Relaxed point defects in GaInO3 (C2/m)

Each is one defect in a periodic cell, named by the atoms that it adds and removes. Nearby atoms may have rearranged, and its site needn't be the most stable one. Unless it was free, the lattice is the bulk crystal's, which may come from another functional.

O in place of one Ga atom (Ga17In18O55, charge +2, atomic moments summing to 0.8 μB), loosely relaxed in r2SCAN:
90
Lattice="0 9.6787 0 7.7469 4.8393 -5.8663 -11.7266 0 -5.9264" pbc="T T T"
Ga -5.455 8.106 -10.556
Ga -5.412 11.303 -10.561
Ga -5.405 4.832 -10.5
O -4.502 9.692 -10.291
O -4.494 12.9 -10.205
O -4.537 6.494 -10.144
In -2.359 6.5 -9.997
In -2.362 9.688 -9.984
In -2.346 12.89 -10.031
O -6.801 8.12 -9.278
O -0.227 12.91 -9.258
O -6.774 4.832 -9.239
O -0.245 6.446 -9.249
O -0.23 9.687 -9.25
O -6.743 11.329 -9.244
O -2.36 4.837 -8.565
O -2.436 8.1 -8.472
O -2.438 11.314 -8.456
In -6.965 3.252 -7.761
In -6.932 6.484 -7.769
In -6.82 9.701 -7.759
In -0.316 4.837 -7.704
O -4.788 6.659 -7.711
In -0.347 8.069 -7.727
In -0.324 11.298 -7.739
O 1.78 4.823 -7.355
O 1.789 8.048 -7.404
O -4.667 9.737 -7.366
O 1.795 11.293 -7.424
Ga -3.763 8.117 -7.178
O -4.607 3.216 -7.126
Ga 2.673 6.433 -7.065
Ga 2.663 9.673 -7.12
Ga 2.687 12.898 -7.082
Ga -3.59 11.186 -7.042
O -3.932 4.419 -6.901
O -7.158 4.858 -6.451
O -7.132 1.642 -6.448
O -0.738 3.221 -6.424
O -0.726 6.453 -6.427
O -7.195 8.098 -6.443
O 5.784 8.064 -6.391
O -0.744 9.688 -6.43
O 5.782 11.289 -6.392
O 5.844 4.84 -6.335
O -3.383 4.558 -5.689
O -9.745 3.248 -5.437
O -9.732 6.439 -5.43
O -3.322 7.994 -5.407
O -9.784 9.709 -5.417
O 3.209 9.688 -5.385
O 3.212 6.462 -5.335
O -3.179 11.259 -5.288
O 3.222 12.901 -5.347
Ga -6.656 1.604 -4.685
Ga -0.212 3.217 -4.668
Ga -6.668 4.834 -4.696
Ga -0.191 6.46 -4.679
Ga -6.646 8.078 -4.705
Ga -0.207 9.685 -4.675
O -5.711 6.44 -4.513
O -5.736 3.226 -4.433
O 0.695 4.836 -4.415
O 0.706 8.073 -4.408
O -5.728 9.682 -4.417
O 0.706 11.293 -4.406
In 2.822 4.842 -4.069
In 2.829 8.088 -4.057
In 2.841 11.288 -4.062
In -3.662 6.487 -4.007
In -3.616 9.624 -4.044
In -3.683 3.104 -3.93
O -1.561 3.239 -3.361
O -1.567 6.423 -3.397
O -1.514 9.655 -3.332
O 2.705 3.233 -2.555
O -3.768 4.83 -2.636
O 2.724 6.453 -2.553
O -3.728 1.539 -2.487
O -3.725 8.06 -2.525
O 2.754 9.702 -2.541
In -1.612 1.595 -1.808
In -1.611 4.838 -1.833
In -1.603 8.071 -1.805
O 0.495 1.617 -1.467
O 0.492 4.848 -1.502
O 0.513 8.064 -1.473
Ga 1.387 3.235 -1.24
Ga 1.409 6.447 -1.237
Ga 1.419 9.685 -1.247

O in place of one Ga atom (Ga17In18O55, charge -2, atomic moments summing to 0.9 μB), loosely relaxed in r2SCAN:
90
Lattice="0 9.6787 0 7.7469 4.8393 -5.8663 -11.7266 0 -5.9264" pbc="T T T"
Ga -5.415 11.29 -10.559
Ga -5.413 4.833 -10.537
Ga -5.43 8.073 -10.549
O -4.524 6.455 -10.384
O -4.502 9.682 -10.291
O -4.505 12.898 -10.294
In -2.352 9.668 -9.974
In -2.335 12.948 -9.97
In -2.415 6.423 -9.889
O -6.79 4.827 -9.274
O -6.807 8.114 -9.295
O -0.21 9.691 -9.285
O -6.764 11.31 -9.256
O -0.215 6.498 -9.236
O -0.179 12.855 -9.248
O -2.391 4.81 -8.568
O -2.429 11.269 -8.461
O -2.443 8.111 -8.433
In -6.976 3.25 -7.771
In -0.331 8.087 -7.756
In -0.303 11.291 -7.761
In -0.499 4.847 -7.683
In -6.821 6.469 -7.728
In -6.846 9.676 -7.733
O -4.83 6.653 -7.554
O -4.77 3.049 -7.5
O 1.735 4.846 -7.401
O 1.787 8.09 -7.372
O -4.722 9.686 -7.396
O 1.806 11.285 -7.39
Ga 2.655 6.455 -7.154
Ga -3.821 8.035 -7.141
Ga 2.724 9.682 -7.124
Ga -3.69 11.174 -7.128
Ga 2.661 12.924 -7.144
O -7.194 1.641 -6.44
O -0.633 3.183 -6.42
O -4.513 3.893 -6.439
O -7.326 4.833 -6.446
O 5.756 4.834 -6.368
O -0.611 6.511 -6.42
O -7.317 8.093 -6.422
O 5.765 8.089 -6.374
O -0.681 9.696 -6.433
O 5.766 11.293 -6.37
O -9.745 9.715 -5.452
O -9.802 3.189 -5.388
O -9.796 6.465 -5.394
O 3.2 6.46 -5.396
O -3.225 8.119 -5.396
O 3.22 9.691 -5.368
O -3.207 11.265 -5.386
O 3.191 12.92 -5.383
O -2.702 4.891 -5.155
Ga -6.67 1.618 -4.68
Ga -0.209 3.243 -4.656
Ga -6.631 4.837 -4.747
Ga -0.212 6.458 -4.656
Ga -6.648 8.057 -4.715
Ga -0.188 9.689 -4.672
O -5.702 6.44 -4.505
O -5.742 9.684 -4.476
O -5.734 3.228 -4.393
O 0.714 4.851 -4.383
O 0.729 8.081 -4.399
O 0.726 11.299 -4.413
In -3.543 3.298 -4.2
In -3.554 6.44 -4.17
In 2.832 4.861 -4.081
In 2.848 8.073 -4.073
In -3.626 9.685 -4.055
In 2.84 11.298 -4.082
O -1.447 3.177 -3.276
O -1.432 6.522 -3.261
O -1.501 9.688 -3.338
O -3.742 1.637 -2.587
O 2.686 3.228 -2.557
O -3.737 8.061 -2.575
O 2.749 9.705 -2.56
O -3.706 4.848 -2.542
O 2.751 6.456 -2.549
In -1.645 1.617 -1.8
In -1.623 4.85 -1.847
In -1.617 8.077 -1.808
O 0.491 1.607 -1.501
O 0.51 4.847 -1.458
O 0.521 8.073 -1.479
Ga 1.382 3.214 -1.205
Ga 1.432 6.461 -1.226
Ga 1.431 9.69 -1.24

O in place of one In atom (Ga18In17O55, charge +1, atomic moments summing to 1.7 μB), loosely relaxed in r2SCAN:
90
Lattice="0 9.6787 0 7.7469 4.8393 -5.8663 -11.7266 0 -5.9264" pbc="T T T"
O -2.136 6.457 -10.684
Ga -5.484 4.787 -10.531
Ga -5.486 8.118 -10.53
Ga -5.36 11.292 -10.543
O -4.47 9.654 -10.299
O -4.469 12.93 -10.3
O -4.635 6.453 -10.233
In -2.387 9.66 -9.818
In -2.387 12.923 -9.817
O -0.259 9.693 -9.267
O -6.71 11.293 -9.255
O -0.26 12.89 -9.268
O -6.791 4.823 -9.224
O -6.793 8.083 -9.224
O -0.04 6.452 -9.112
O -2.434 4.731 -8.387
O -2.434 8.176 -8.385
O -2.478 11.292 -8.37
In -6.842 3.218 -7.709
In -0.394 4.87 -7.737
In -6.913 6.452 -7.714
In -0.395 8.034 -7.736
In -6.843 9.689 -7.708
In -0.343 11.291 -7.701
O -4.723 6.454 -7.567
O -4.736 3.228 -7.384
O 1.762 4.821 -7.35
O 1.762 8.082 -7.351
O -4.736 9.681 -7.381
O 1.794 11.292 -7.4
Ga -3.766 4.829 -7.165
Ga -3.766 8.083 -7.163
Ga 2.621 6.452 -7.122
Ga 2.681 9.672 -7.126
Ga -3.826 11.295 -7.089
Ga 2.683 12.911 -7.126
O -7.189 1.614 -6.4
O -0.662 3.23 -6.406
O -7.308 4.831 -6.423
O 5.805 4.843 -6.367
O -0.711 6.451 -6.359
O -7.307 8.074 -6.423
O 5.802 8.06 -6.366
O -0.66 9.673 -6.405
O 5.85 11.291 -6.368
O -9.632 0.44 -5.505
O -9.628 2.797 -5.507
O -3.293 4.866 -5.4
O 3.214 6.452 -5.372
O -3.29 8.04 -5.399
O 3.262 9.66 -5.384
O -3.252 11.293 -5.358
O 3.264 12.922 -5.385
O -9.83 6.453 -5.291
Ga -0.173 3.219 -4.661
Ga -6.67 4.843 -4.692
Ga -6.67 8.06 -4.692
Ga -0.173 9.686 -4.661
Ga -6.627 1.612 -4.639
Ga -0.172 6.45 -4.635
O -5.729 3.256 -4.466
O -5.741 6.452 -4.504
O -5.729 9.648 -4.465
O 0.763 11.292 -4.363
O 0.728 4.828 -4.308
O 0.725 8.075 -4.309
In -3.628 3.247 -4.091
In 2.852 4.843 -4.078
In -3.622 6.453 -4.07
In 2.849 8.06 -4.077
In -3.627 9.659 -4.091
In 2.925 11.292 -4.132
O -1.502 3.231 -3.33
O -1.485 6.451 -3.301
O -1.501 9.674 -3.329
O -3.775 1.612 -2.566
O 2.766 3.188 -2.571
O -3.713 4.841 -2.554
O -3.712 8.063 -2.555
O 2.764 9.717 -2.57
O 2.714 6.451 -2.516
In -1.732 1.613 -1.84
In -1.612 4.839 -1.819
In -1.61 8.065 -1.82
O 0.404 1.616 -1.49
Ga 1.362 3.175 -1.416
Ga 1.361 9.737 -1.415
O 0.552 4.804 -1.337
O 0.554 8.106 -1.336
Ga 1.461 6.455 -1.14

O in place of one In atom (Ga18In17O55, charge -1), loosely relaxed in r2SCAN:
90
Lattice="0 9.6787 0 7.7469 4.8393 -5.8663 -11.7266 0 -5.9264" pbc="T T T"
O -2.465 6.446 -10.833
Ga -5.45 4.854 -10.564
Ga -5.448 8.037 -10.562
Ga -5.345 11.284 -10.563
O -4.477 9.634 -10.328
O -4.477 12.936 -10.331
O -4.753 6.445 -10.124
In -2.381 9.581 -9.898
In -2.389 12.966 -9.88
O -6.804 4.775 -9.254
O -6.805 8.117 -9.254
O -0.259 9.681 -9.288
O -6.704 11.285 -9.279
O -0.265 12.89 -9.29
O -0.012 6.447 -9.098
O -2.437 4.702 -8.358
O -2.435 8.185 -8.355
O -2.483 11.278 -8.425
In -0.395 4.864 -7.759
In -6.814 6.447 -7.793
In -0.394 8.03 -7.757
In -6.841 3.217 -7.733
In -6.839 9.675 -7.734
In -0.365 11.284 -7.747
O -4.727 3.222 -7.385
O 1.766 4.815 -7.365
O 1.767 8.083 -7.366
O -4.728 9.663 -7.381
O 1.777 11.29 -7.401
O -4.737 6.444 -7.274
Ga -3.774 4.838 -7.14
Ga 2.62 6.45 -7.131
Ga -3.772 8.051 -7.139
Ga 2.676 9.679 -7.13
Ga -3.811 11.281 -7.125
Ga 2.677 12.901 -7.131
O -7.285 4.848 -6.452
O -7.29 8.045 -6.452
O -7.124 1.606 -6.437
O -0.641 3.22 -6.427
O 5.774 4.819 -6.406
O -0.693 6.447 -6.373
O 5.774 8.076 -6.404
O -0.639 9.673 -6.424
O 5.845 11.286 -6.386
O -9.576 0.39 -5.482
O -9.566 2.88 -5.488
O -3.246 4.836 -5.373
O 3.176 6.449 -5.373
O -3.244 8.056 -5.371
O 3.223 9.67 -5.382
O -3.256 11.285 -5.379
O 3.226 12.906 -5.383
O -9.83 6.445 -5.314
Ga -6.659 1.608 -4.661
Ga -0.17 3.214 -4.674
Ga -6.669 4.845 -4.72
Ga -6.672 8.048 -4.721
Ga -0.169 9.686 -4.672
Ga -0.164 6.449 -4.649
O -5.733 3.252 -4.48
O -5.735 9.641 -4.477
O -5.754 6.448 -4.433
O 0.757 11.29 -4.395
O 0.726 4.826 -4.331
O 0.724 8.072 -4.327
In -3.63 3.227 -4.083
In 2.852 4.829 -4.063
In -3.622 6.446 -4.082
In 2.852 8.067 -4.062
In -3.631 9.666 -4.083
In 2.906 11.288 -4.097
O -1.504 3.219 -3.353
O -1.503 9.678 -3.351
O -1.482 6.448 -3.32
O -3.768 1.608 -2.565
O 2.758 3.186 -2.562
O -3.717 4.841 -2.556
O -3.716 8.053 -2.556
O 2.76 9.712 -2.56
O 2.746 6.448 -2.534
In -1.682 1.61 -1.833
In -1.592 4.832 -1.835
In -1.59 8.062 -1.835
O 0.45 1.614 -1.549
O 0.564 4.813 -1.391
O 0.568 8.094 -1.382
Ga 1.415 3.172 -1.298
Ga 1.416 9.737 -1.301
Ga 1.481 6.452 -1.168

O in place of one In atom (Ga18In17O55, charge -3), loosely relaxed in r2SCAN:
90
Lattice="0 9.6787 0 7.7469 4.8393 -5.8663 -11.7266 0 -5.9264" pbc="T T T"
Ga -5.391 4.864 -10.596
Ga -5.416 8.013 -10.582
Ga -5.4 11.28 -10.585
O -4.573 6.444 -10.343
O -4.521 9.642 -10.338
O -4.52 12.909 -10.33
In -2.364 13.026 -9.961
In -2.413 9.656 -9.868
O -6.783 4.827 -9.311
O -6.792 8.056 -9.296
O -6.73 11.276 -9.283
O -0.251 9.771 -9.232
O -0.228 12.884 -9.217
O 0.567 6.395 -8.688
O -2.508 11.339 -8.432
O -2.404 4.716 -8.33
O -2.463 8.282 -8.29
In -6.836 3.244 -7.781
In -6.817 6.438 -7.818
In -0.436 8.049 -7.805
In -0.41 4.817 -7.68
In -6.88 9.653 -7.743
In -0.374 11.298 -7.717
O -4.73 3.26 -7.404
O -4.707 6.458 -7.362
O -4.754 9.696 -7.412
Ga 2.32 6.442 -7.313
O 1.701 8.205 -7.269
O 1.777 11.279 -7.335
O 1.722 4.667 -7.202
Ga -3.76 4.855 -7.144
Ga -3.817 8.089 -7.117
Ga 2.709 9.697 -7.085
Ga -3.84 11.312 -7.138
Ga 2.724 12.844 -7.07
O -7.122 1.623 -6.533
O -7.203 4.872 -6.484
O -7.169 8.003 -6.487
O -0.747 3.186 -6.36
O 5.727 4.79 -6.416
O -0.779 6.463 -6.352
O 5.722 8.059 -6.409
O -0.728 9.687 -6.409
O 5.796 11.264 -6.413
O -9.444 3.374 -5.455
O 2.972 6.443 -5.475
O -9.485 9.49 -5.521
O -3.29 4.836 -5.361
O -3.302 11.297 -5.383
O -9.829 6.419 -5.344
O -3.332 8.081 -5.343
O 3.275 9.689 -5.345
O 3.285 12.846 -5.326
Ga -6.923 1.713 -4.695
Ga -6.717 4.874 -4.716
Ga -0.183 6.452 -4.655
Ga -6.716 8.088 -4.716
Ga -0.231 9.683 -4.672
Ga -0.211 3.198 -4.633
O -8.72 2.477 -4.496
O -5.797 3.283 -4.498
O -5.849 9.715 -4.549
O -5.781 6.475 -4.428
O 0.72 11.277 -4.37
O 0.678 4.812 -4.307
O 0.678 8.084 -4.337
In -3.719 3.222 -4.08
In 2.836 4.832 -4.125
In -3.664 6.445 -4.076
In 2.829 8.034 -4.115
In -3.763 9.698 -4.079
In 2.858 11.261 -4.022
O -1.573 9.694 -3.357
O -1.558 3.18 -3.332
O -1.52 6.423 -3.338
O -3.886 1.604 -2.573
O 2.745 3.192 -2.553
O -3.732 4.841 -2.554
O 2.725 6.412 -2.559
O -3.742 8.05 -2.557
O 2.727 9.639 -2.577
In -1.609 8.047 -1.866
In -1.703 1.587 -1.81
In -1.588 4.806 -1.842
O 0.496 1.533 -1.463
O 0.496 7.983 -1.496
O 0.55 4.722 -1.38
Ga 1.466 3.086 -1.197
Ga 1.452 6.385 -1.178
Ga 1.454 9.59 -1.176

O in place of one In atom (Ga18In17O55, charge -5), loosely relaxed in r2SCAN:
90
Lattice="0 9.6787 0 7.7469 4.8393 -5.8663 -11.7266 0 -5.9264" pbc="T T T"
Ga -5.446 4.858 -10.612
Ga -5.447 8.044 -10.612
Ga -5.475 11.292 -10.591
O -4.573 9.674 -10.357
O -4.57 12.908 -10.36
O -4.663 6.452 -10.311
In -2.412 9.564 -9.972
In -2.409 13.013 -9.98
O -0.821 6.395 -9.501
O -6.796 4.789 -9.292
O -6.808 8.109 -9.307
O -0.23 9.712 -9.26
O -0.243 12.847 -9.271
O -6.753 11.305 -9.22
O 1.304 6.632 -8.52
O -2.53 11.28 -8.475
O -2.449 4.546 -8.278
O -2.447 8.323 -8.286
In -0.336 4.954 -7.928
In -6.792 6.458 -7.9
In -0.339 7.954 -7.899
In -0.412 11.289 -7.75
In -6.91 3.225 -7.673
In -6.922 9.682 -7.707
O -4.785 3.218 -7.408
O -4.698 6.444 -7.361
O -4.792 9.675 -7.398
O 1.773 11.29 -7.345
Ga 2.508 6.479 -7.167
Ga -3.856 11.286 -7.174
O 1.735 4.688 -7.063
Ga -3.792 4.808 -7.139
Ga -3.797 8.083 -7.144
Ga 2.738 9.751 -7.006
Ga 2.699 12.859 -7.042
O 1.779 8.258 -6.788
O -0.692 3.251 -6.477
O 5.76 4.816 -6.456
O -7.228 4.942 -6.528
O -7.179 7.985 -6.524
O 5.76 8.079 -6.456
O -0.711 9.645 -6.475
O -7.196 1.603 -6.41
O -0.782 6.447 -6.42
O 5.754 11.29 -6.439
O -9.546 9.452 -5.567
O -9.558 3.421 -5.541
O -9.86 6.444 -5.368
O 3.22 6.42 -5.402
O -3.359 8.083 -5.35
O -3.331 11.288 -5.402
O -3.341 4.818 -5.349
O 3.428 9.792 -5.293
O 3.318 12.85 -5.309
Ga -6.744 4.879 -4.77
Ga -6.736 8.049 -4.759
Ga -0.229 3.229 -4.741
Ga -0.218 6.448 -4.715
Ga -0.227 9.66 -4.742
O -5.836 3.294 -4.646
Ga -6.949 1.63 -4.52
O -5.852 9.641 -4.512
O -5.795 6.459 -4.448
O 0.696 11.283 -4.437
O 0.673 4.835 -4.348
O 0.648 8.059 -4.287
In 2.812 8.083 -4.188
In -3.787 3.2 -4.075
In 2.82 4.835 -4.098
In -3.698 6.447 -4.088
In -3.773 9.7 -4.067
In 2.825 11.301 -3.987
O -1.558 3.22 -3.415
O -1.569 6.441 -3.4
O -1.563 9.679 -3.417
O 2.7 3.236 -2.558
O -3.776 4.834 -2.555
O 2.717 6.466 -2.588
O -3.766 8.054 -2.553
O 2.691 9.659 -2.586
O -3.732 1.615 -2.539
In -1.643 1.609 -1.878
In -1.625 4.835 -1.894
In -1.624 8.061 -1.898
O 0.489 1.606 -1.532
O 0.471 4.857 -1.534
O 0.459 8.032 -1.513
Ga 1.396 3.231 -1.179
Ga 1.438 6.449 -1.206
Ga 1.399 9.653 -1.199

O in place of one In atom (Ga18In17O55, charge -2, atomic moments summing to 0.8 μB), loosely relaxed in r2SCAN:
90
Lattice="0 9.6787 0 7.7469 4.8393 -5.8663 -11.7266 0 -5.9264" pbc="T T T"
Ga -5.377 4.883 -10.573
Ga -5.411 8.015 -10.566
Ga -5.42 11.305 -10.57
O -4.528 6.457 -10.327
O -4.556 9.672 -10.321
O -4.525 12.916 -10.301
In -2.371 13.034 -9.948
In -2.477 9.708 -9.793
O -6.761 4.821 -9.27
O -6.771 8.062 -9.259
O -0.279 9.671 -9.256
O -6.751 11.291 -9.251
O -0.214 12.853 -9.211
O 0.077 6.4 -9.012
O -2.487 11.354 -8.388
O -2.423 4.72 -8.336
O -2.468 8.203 -8.346
In -6.815 6.422 -7.768
In -0.431 8.011 -7.767
In -6.831 3.227 -7.745
In -0.399 4.827 -7.722
In -6.866 9.66 -7.719
In -0.357 11.273 -7.727
O -4.734 3.243 -7.366
O -4.731 9.692 -7.406
O 1.782 11.273 -7.354
O 1.767 4.791 -7.3
O -4.721 6.435 -7.331
O 1.742 8.075 -7.335
Ga -3.756 4.844 -7.134
Ga 2.596 6.442 -7.124
Ga -3.809 8.06 -7.134
Ga 2.66 9.655 -7.093
Ga -3.838 11.309 -7.105
Ga 2.682 12.881 -7.096
O -7.125 8.009 -6.457
O -7.106 1.62 -6.437
O -0.649 3.193 -6.389
O -7.253 4.828 -6.439
O 5.745 4.815 -6.394
O -0.732 6.435 -6.356
O 5.758 8.07 -6.402
O -0.631 9.658 -6.41
O 5.745 11.299 -6.387
O -9.864 3.47 -5.567
O -9.457 9.454 -5.52
O -3.278 4.823 -5.352
O 3.162 6.458 -5.363
O -3.297 8.059 -5.366
O 3.217 9.656 -5.353
O -3.275 11.286 -5.361
O -9.88 6.425 -5.316
O 3.222 12.881 -5.348
O -9.293 2.363 -5.023
Ga -6.678 1.586 -4.651
Ga -6.697 4.833 -4.692
Ga -6.691 8.047 -4.687
Ga -0.175 9.667 -4.654
Ga -0.182 3.209 -4.646
Ga -0.183 6.437 -4.637
O -5.738 9.639 -4.466
O -5.761 3.238 -4.448
O -5.772 6.43 -4.403
O 0.734 11.281 -4.35
O 0.726 4.819 -4.335
O 0.719 8.053 -4.343
In -3.659 3.217 -4.063
In 2.869 4.837 -4.07
In -3.653 6.444 -4.079
In -3.646 9.665 -4.067
In 2.874 11.268 -4.059
In 2.845 8.054 -4.022
O -1.528 9.68 -3.356
O -1.519 3.208 -3.333
O -1.536 6.444 -3.341
O 2.744 3.215 -2.56
O -3.777 1.601 -2.544
O -3.754 4.827 -2.545
O 2.746 6.429 -2.506
O -3.738 8.051 -2.548
O 2.752 9.686 -2.55
In -1.653 1.595 -1.811
In -1.658 4.846 -1.825
In -1.607 8.061 -1.836
O 0.494 1.573 -1.496
O 0.466 4.871 -1.508
O 0.501 8.059 -1.503
Ga 1.294 3.222 -1.427
Ga 1.432 6.469 -1.161
Ga 1.472 9.656 -1.156

O in place of one In atom (Ga18In17O55, charge -4, atomic moments summing to 0.9 μB), loosely relaxed in r2SCAN:
90
Lattice="0 9.6787 0 7.7469 4.8393 -5.8663 -11.7266 0 -5.9264" pbc="T T T"
Ga -5.443 4.864 -10.605
Ga -5.443 8.043 -10.606
Ga -5.454 11.292 -10.586
O -4.564 12.914 -10.352
O -4.655 6.454 -10.322
O -4.563 9.67 -10.347
In -2.4 9.566 -9.978
In -2.405 13.005 -9.982
O -0.743 6.292 -9.619
O -6.801 4.807 -9.29
O -6.806 8.095 -9.298
O -0.234 12.855 -9.257
O -0.22 9.698 -9.245
O -6.749 11.299 -9.236
O 1.043 6.584 -8.542
O -2.515 11.277 -8.476
O -2.437 4.578 -8.288
O -2.415 8.276 -8.301
In -6.801 6.455 -7.866
In -0.371 4.887 -7.845
In -0.364 8.04 -7.793
In -6.896 3.232 -7.709
In -6.898 9.673 -7.732
In -0.402 11.293 -7.749
O -4.771 3.221 -7.403
O -4.697 6.449 -7.365
O -4.767 9.67 -7.403
O 1.771 11.296 -7.349
Ga 2.427 6.472 -7.215
Ga -3.839 11.287 -7.177
O 1.732 4.684 -7.148
Ga -3.79 4.816 -7.142
Ga -3.78 8.077 -7.15
Ga 2.712 12.86 -7.054
O 1.755 8.259 -6.979
Ga 2.741 9.755 -7.035
O -7.213 4.916 -6.506
O -7.187 8.001 -6.505
O -7.169 1.604 -6.448
O -0.716 3.228 -6.441
O 5.722 4.819 -6.441
O -0.784 6.448 -6.418
O 5.724 8.089 -6.441
O -0.742 9.693 -6.427
O 5.75 11.291 -6.426
O -9.57 3.375 -5.513
O -9.582 9.511 -5.528
O -3.317 4.831 -5.359
O -9.844 6.446 -5.373
O 3.105 6.438 -5.428
O -3.324 8.077 -5.36
O -3.32 11.289 -5.403
O 3.359 9.762 -5.303
O 3.291 12.859 -5.314
Ga -0.224 3.226 -4.707
Ga -6.723 4.86 -4.75
Ga -0.214 6.456 -4.706
Ga -6.723 8.046 -4.745
Ga -0.225 9.691 -4.699
Ga -6.832 1.608 -4.617
O -5.802 3.273 -4.593
O -5.812 9.636 -4.509
O 0.672 4.838 -4.367
O -5.786 6.452 -4.444
O 0.707 11.296 -4.416
O 0.66 8.078 -4.344
In -3.734 3.213 -4.085
In 2.82 4.842 -4.097
In -3.681 6.453 -4.087
In 2.818 8.075 -4.142
In -3.731 9.692 -4.076
In 2.832 11.299 -3.988
O -1.56 3.212 -3.389
O -1.55 6.451 -3.387
O -1.566 9.7 -3.384
O -3.824 1.624 -2.559
O 2.707 3.237 -2.556
O -3.757 4.847 -2.562
O 2.72 6.461 -2.578
O -3.754 8.055 -2.558
O 2.702 9.667 -2.571
In -1.619 4.84 -1.879
In -1.621 8.065 -1.877
In -1.678 1.615 -1.845
O 0.471 1.613 -1.531
O 0.477 4.853 -1.526
O 0.47 8.045 -1.521
Ga 1.405 3.223 -1.173
Ga 1.433 6.452 -1.206
Ga 1.402 9.677 -1.19

Ga in place of one O atom (Ga19In18O53, charge +1), loosely relaxed in r2SCAN:
90
Lattice="0 9.6787 0 7.7469 4.8393 -5.8663 -11.7266 0 -5.9264" pbc="T T T"
Ga -5.452 4.842 -10.558
Ga -5.343 8.04 -10.577
Ga -5.346 11.318 -10.579
O -4.456 6.411 -10.317
O -4.456 12.949 -10.324
O -4.496 9.681 -10.239
In -2.354 9.676 -9.991
In -2.368 6.423 -9.832
In -2.38 12.922 -9.821
O -6.689 8.001 -9.258
O -6.687 11.357 -9.257
O -6.757 4.838 -9.222
O -0.273 9.679 -9.224
O -0.208 6.476 -9.128
O -0.22 12.886 -9.143
O -2.493 8.068 -8.43
O -2.493 11.279 -8.426
O -2.526 4.829 -8.312
In -6.758 9.678 -7.945
In -6.93 3.209 -7.698
In -6.928 6.469 -7.699
In -0.359 8.073 -7.657
In -0.358 11.283 -7.663
In -0.379 4.84 -7.617
O -4.81 3.189 -7.369
O 1.753 4.838 -7.366
O -4.809 6.478 -7.365
O 1.778 8.066 -7.398
O 1.777 11.29 -7.4
O -4.742 9.673 -7.342
Ga 2.696 9.678 -7.168
Ga -3.929 4.833 -7.083
Ga 2.668 6.444 -7.125
Ga -3.815 8.055 -7.118
Ga -3.817 11.29 -7.116
Ga 2.668 12.913 -7.124
O -0.73 3.211 -6.361
O -7.264 4.839 -6.406
O 5.75 4.837 -6.38
O -0.736 6.465 -6.355
O 5.812 8.064 -6.375
O -0.766 9.679 -6.393
O 5.806 11.285 -6.375
O -7.387 1.42 -6.322
O -7.382 8.255 -6.321
Ga -8.785 9.677 -5.824
O 3.329 9.68 -5.474
O -9.816 3.153 -5.393
O -3.332 4.836 -5.372
O 3.245 6.407 -5.389
O -9.822 6.528 -5.389
O -3.28 8.055 -5.381
O -3.28 11.298 -5.38
O 3.245 12.946 -5.388
Ga -6.692 4.839 -4.66
Ga -0.174 9.678 -4.665
Ga -6.634 1.609 -4.577
Ga -0.168 3.215 -4.622
Ga -0.167 6.46 -4.619
Ga -6.628 8.069 -4.579
O -5.762 3.228 -4.473
O -5.76 6.45 -4.47
O 0.766 8.076 -4.453
O 0.764 11.28 -4.451
O 0.74 4.837 -4.364
O -5.722 9.679 -4.38
In 2.914 8.057 -4.195
In 2.911 11.299 -4.191
In -3.613 3.226 -4.069
In -3.612 6.448 -4.071
In -3.585 9.677 -4.083
In 2.859 4.837 -4.03
O -1.504 9.676 -3.351
O -1.516 3.228 -3.338
O -1.518 6.444 -3.337
O 2.832 9.676 -2.829
O -3.747 1.611 -2.568
O -3.717 4.837 -2.589
O -3.749 8.064 -2.568
O 2.755 3.185 -2.532
O 2.756 6.487 -2.531
In -1.663 1.61 -1.824
In -1.605 4.836 -1.828
In -1.669 8.062 -1.824
O 0.456 1.619 -1.631
O 0.446 8.034 -1.639
Ga 1.379 9.66 -1.576
O 0.527 4.832 -1.449
Ga 1.391 3.188 -1.238
Ga 1.393 6.475 -1.236
